Relaxed crystal structures

Ag2MnSnTe4 (I-42m), relaxed in r2SCAN:
{"group": "I-42m", "cell": {"a": 6.368, "c": 13.02}, "sites": [["Ag", "4d", 0, 0.5, 0.25], ["Mn", "2a", 0, 0, 0], ["Sn", "2b", 0, 0, 0.5], ["Te", "8i", 0.247, 0.247, 0.1248]]}

ZnMn3Te4 (I-42m), relaxed in r2SCAN:
{"group": "I-42m", "cell": {"a": 6.264, "c": 12.536}, "sites": [["Mn", "4d", 0, 0.5, 0.25], ["Zn", "2a", 0, 0, 0], ["Mn", "2b", 0, 0, 0.5], ["Te", "8i", 0.2444, 0.2444, 0.1231]]}

CdMn3Te4 (P-4m2), relaxed in r2SCAN:
{"group": "P-4m2", "cell": {"a": 4.506, "c": 12.738}, "sites": [["Cd", "1a", 0, 0, 0], ["Mn", "2f", 0.5, 0.5, 0.2554], ["Mn", "1d", 0, 0, 0.5], ["Te", "2g", 0, 0.5, 0.1343], ["Te", "2g", 0, 0.5, 0.6224]]}

Co5Mn3Te8 (P-4m2), relaxed in r2SCAN:
{"group": "P-4m2", "cell": {"a": 4.278, "c": 24.601}, "sites": [["Mn", "1a", 0, 0, 0], ["Mn", "2f", 0.5, 0.5, 0.1353], ["Co", "2e", 0, 0, 0.2627], ["Co", "2f", 0.5, 0.5, 0.3814], ["Co", "1d", 0, 0, 0.5], ["Te", "2g", 0, 0.5, 0.0676], ["Te", "2g", 0, 0.5, 0.7969], ["Te", "2g", 0, 0.5, 0.3221], ["Te", "2g", 0, 0.5, 0.5592]]}

AgMn2FeTe4 (P2221), relaxed in r2SCAN:
{"group": "P222_1", "cell": {"a": 12.237, "b": 6.342, "c": 6.271}, "sites": [["Fe", "2a", 0.122, 0, 0], ["Ag", "2b", 0.8782, 0.5, 0], ["Mn", "2b", 0.3718, 0.5, 0], ["Mn", "2a", 0.6285, 0, 0], ["Te", "2c", 0, 0.2216, 0.25], ["Te", "4e", 0.245, 0.7613, 0.235], ["Te", "2d", 0.5, 0.2526, 0.25]]}

AgMn2FeTe4 (P-4m2), relaxed in r2SCAN:
{"group": "P-4m2", "cell": {"a": 4.421, "c": 12.449}, "sites": [["Ag", "1a", 0, 0, 0], ["Mn", "2f", 0.5, 0.5, 0.2549], ["Fe", "1d", 0, 0, 0.5], ["Te", "2g", 0, 0.5, 0.1342], ["Te", "2g", 0, 0.5, 0.6157]]}

Mn2FeAuTe4 (P2221), relaxed in r2SCAN:
{"group": "P222_1", "cell": {"a": 12.233, "b": 6.264, "c": 6.261}, "sites": [["Fe", "2a", 0.1189, 0, 0], ["Au", "2b", 0.8755, 0.5, 0], ["Mn", "2b", 0.3706, 0.5, 0], ["Mn", "2a", 0.6295, 0, 0], ["Te", "2c", 0, 0.2327, 0.25], ["Te", "4e", 0.2425, 0.7606, 0.2367], ["Te", "2d", 0.5, 0.2524, 0.25]]}
